Relaxed surfaces of IrB (Pnma)

Miller indices refer to the conventional cell with roughly a = 4.4 Å, b = 2.9 Å, c = 7.0 Å. A slab's termination, or an adsorbate's site, needn't be the most stable one. Unless it was free, the lattice is the bulk crystal's, which may come from another functional.

A (001) slab (8 B and 8 Ir atoms), relaxed in r2SCAN:
16
Lattice="2.8556 0 0 0 4.3978 0 0 0 26.6429" pbc="T T F"
Ir 0.714 3.567 7.175
B 0.714 1.659 7.799
B 2.142 2.793 8.481
Ir 2.142 0.69 8.95
Ir 2.142 2.891 10.646
B 2.142 0.592 11.216
B 0.714 3.862 11.921
Ir 0.714 1.536 12.511
Ir 0.714 3.735 14.132
B 0.714 1.663 14.722
B 2.142 2.791 15.426
Ir 2.142 0.692 15.997
Ir 2.142 2.889 17.693
B 2.142 0.594 18.162
B 0.714 3.858 18.844
Ir 0.714 1.368 19.468

A (001) slab with H2O added as an adsorbate (32 B, 2 H, 32 Ir and 1 O atoms), relaxed in r2SCAN with the first 32 atoms held:
67
Lattice="5.7113 4.3978 0 -5.7113 4.3978 0 0 0 26.6429" pbc="T T F"
Ir -2.142 3.567 5.925
Ir 0.714 3.567 5.925
Ir 3.57 3.567 5.925
Ir 0.714 7.965 5.925
B -2.142 1.659 6.549
B 0.714 1.659 6.549
B -2.142 6.057 6.549
B 0.714 6.057 6.549
B -3.57 2.793 7.231
B -0.714 2.793 7.231
B 2.142 2.793 7.231
B -0.714 7.191 7.231
Ir -0.714 0.69 7.7
Ir -3.57 5.088 7.7
Ir -0.714 5.088 7.7
Ir 2.142 5.088 7.7
Ir -3.57 2.891 9.396
Ir -0.714 2.891 9.396
Ir 2.142 2.891 9.396
Ir -0.714 7.289 9.396
B -0.714 0.592 9.966
B -3.57 4.99 9.966
B -0.714 4.99 9.966
B 2.142 4.99 9.966
B -4.997 3.862 10.671
B -2.142 3.862 10.671
B 0.714 3.862 10.671
B 3.57 3.862 10.671
Ir 0.714 1.536 11.261
Ir -2.142 5.934 11.261
Ir 0.714 5.934 11.261
Ir 3.57 5.934 11.261
Ir -2.141 3.734 12.884
Ir 0.713 3.737 12.882
Ir 3.568 3.734 12.883
Ir 0.714 8.133 12.881
B -2.145 1.66 13.471
B 0.714 1.666 13.472
B -2.138 6.059 13.471
B 0.713 6.06 13.474
B -3.571 2.79 14.179
B -0.714 2.794 14.183
B 2.142 2.794 14.182
B -0.713 7.188 14.182
Ir -0.717 0.693 14.742
Ir -3.567 5.092 14.742
Ir -0.71 5.091 14.753
Ir 2.138 5.09 14.751
Ir -3.563 2.882 16.431
Ir -0.72 2.885 16.436
Ir 2.15 2.884 16.439
Ir -0.72 7.275 16.439
B -0.741 0.601 16.901
B -3.535 4.999 16.903
B -0.686 5.002 16.941
B 2.111 5.005 16.936
B -4.995 3.924 17.457
B 0.715 3.901 17.519
B -2.134 3.838 17.614
B 3.562 3.854 17.596
Ir 0.715 1.362 18.207
Ir -2.149 5.753 18.24
Ir 3.573 5.77 18.227
Ir 0.721 5.72 18.329
H 0.665 8.074 19.724
O 0.681 7.147 20.078
H 1.507 7.072 20.57

A (001) slab with NH3 added as an adsorbate (32 B, 3 H, 32 Ir and 1 N atoms), relaxed in r2SCAN with the first 32 atoms held:
68
Lattice="5.7113 4.3978 0 -5.7113 4.3978 0 0 0 26.6429" pbc="T T F"
Ir -2.142 3.567 5.925
Ir 0.714 3.567 5.925
Ir 3.57 3.567 5.925
Ir 0.714 7.965 5.925
B -2.142 1.659 6.549
B 0.714 1.659 6.549
B -2.142 6.057 6.549
B 0.714 6.057 6.549
B -3.57 2.793 7.231
B -0.714 2.793 7.231
B 2.142 2.793 7.231
B -0.714 7.191 7.231
Ir -0.714 0.69 7.7
Ir -3.57 5.088 7.7
Ir -0.714 5.088 7.7
Ir 2.142 5.088 7.7
Ir -3.57 2.891 9.396
Ir -0.714 2.891 9.396
Ir 2.142 2.891 9.396
Ir -0.714 7.289 9.396
B -0.714 0.592 9.966
B -3.57 4.99 9.966
B -0.714 4.99 9.966
B 2.142 4.99 9.966
B -4.997 3.862 10.671
B -2.142 3.862 10.671
B 0.714 3.862 10.671
B 3.57 3.862 10.671
Ir 0.714 1.536 11.261
Ir -2.142 5.934 11.261
Ir 0.714 5.934 11.261
Ir 3.57 5.934 11.261
Ir -2.142 3.734 12.883
Ir 0.714 3.735 12.881
Ir 3.57 3.734 12.883
Ir 0.714 8.135 12.881
B -2.138 1.661 13.472
B 0.714 1.663 13.475
B -2.146 6.059 13.472
B 0.714 6.065 13.472
B -3.569 2.794 14.181
B -0.712 2.79 14.182
B 2.14 2.79 14.182
B -0.714 7.192 14.181
Ir -0.716 5.092 14.741
Ir 2.144 5.092 14.741
Ir -0.71 0.692 14.751
Ir -3.574 5.09 14.751
Ir -3.563 2.885 16.437
Ir -0.718 2.879 16.434
Ir 2.146 2.879 16.434
Ir -0.721 7.283 16.437
B -0.681 0.608 16.942
B -3.602 5.006 16.942
B -0.739 4.989 16.902
B 2.166 4.989 16.902
B -4.997 3.92 17.503
B 0.714 3.907 17.49
B -2.148 3.843 17.611
B 3.576 3.843 17.611
Ir -2.13 5.767 18.23
Ir 0.714 5.774 18.191
Ir 3.558 5.767 18.23
Ir 0.714 1.341 18.344
N 0.714 2.658 20.121
H -0.096 3.274 20.119
H 1.524 3.274 20.119
H 0.714 2.107 20.971

A (001) slab with NH3 added as an adsorbate (32 B, 3 H, 32 Ir and 1 N atoms), relaxed in r2SCAN with the first 32 atoms held:
68
Lattice="5.7113 4.3978 0 -5.7113 4.3978 0 0 0 26.6429" pbc="T T F"
Ir -2.142 3.567 5.925
Ir 0.714 3.567 5.925
Ir 3.57 3.567 5.925
Ir 0.714 7.965 5.925
B -2.142 1.659 6.549
B 0.714 1.659 6.549
B -2.142 6.057 6.549
B 0.714 6.057 6.549
B -3.57 2.793 7.231
B -0.714 2.793 7.231
B 2.142 2.793 7.231
B -0.714 7.191 7.231
Ir -0.714 0.69 7.7
Ir -3.57 5.088 7.7
Ir -0.714 5.088 7.7
Ir 2.142 5.088 7.7
Ir -3.57 2.891 9.396
Ir -0.714 2.891 9.396
Ir 2.142 2.891 9.396
Ir -0.714 7.289 9.396
B -0.714 0.592 9.966
B -3.57 4.99 9.966
B -0.714 4.99 9.966
B 2.142 4.99 9.966
B -4.997 3.862 10.671
B -2.142 3.862 10.671
B 0.714 3.862 10.671
B 3.57 3.862 10.671
Ir 0.714 1.536 11.261
Ir -2.142 5.934 11.261
Ir 0.714 5.934 11.261
Ir 3.57 5.934 11.261
Ir -2.149 3.739 12.884
Ir 0.714 3.728 12.889
Ir 3.577 3.739 12.884
Ir 0.714 8.137 12.882
B -2.139 1.662 13.46
B 0.714 1.657 13.471
B -2.144 6.06 13.46
B 0.714 6.065 13.472
B -3.564 2.779 14.168
B -0.727 2.795 14.187
B 2.155 2.795 14.187
B -0.72 7.176 14.168
Ir -0.719 5.095 14.741
Ir 2.147 5.095 14.741
Ir -0.715 0.687 14.783
Ir -3.569 5.085 14.783
Ir -3.559 2.892 16.428
Ir -0.794 2.909 16.414
Ir 2.222 2.909 16.414
Ir -0.725 7.29 16.428
B -4.997 4.38 16.469
B -0.71 4.973 16.907
B 2.138 4.973 16.907
B -0.815 0.637 17.027
B -3.469 5.035 17.027
B 0.714 3.723 17.684
B -2.179 3.808 17.705
B 3.607 3.808 17.705
Ir 0.714 1.56 18.175
Ir 0.714 5.678 18.237
Ir -2.041 5.833 18.248
Ir 3.469 5.833 18.248
H 0.714 7.965 19.258
N -4.997 4.489 19.711
H -0.12 0.139 20.288
H -4.164 4.536 20.288
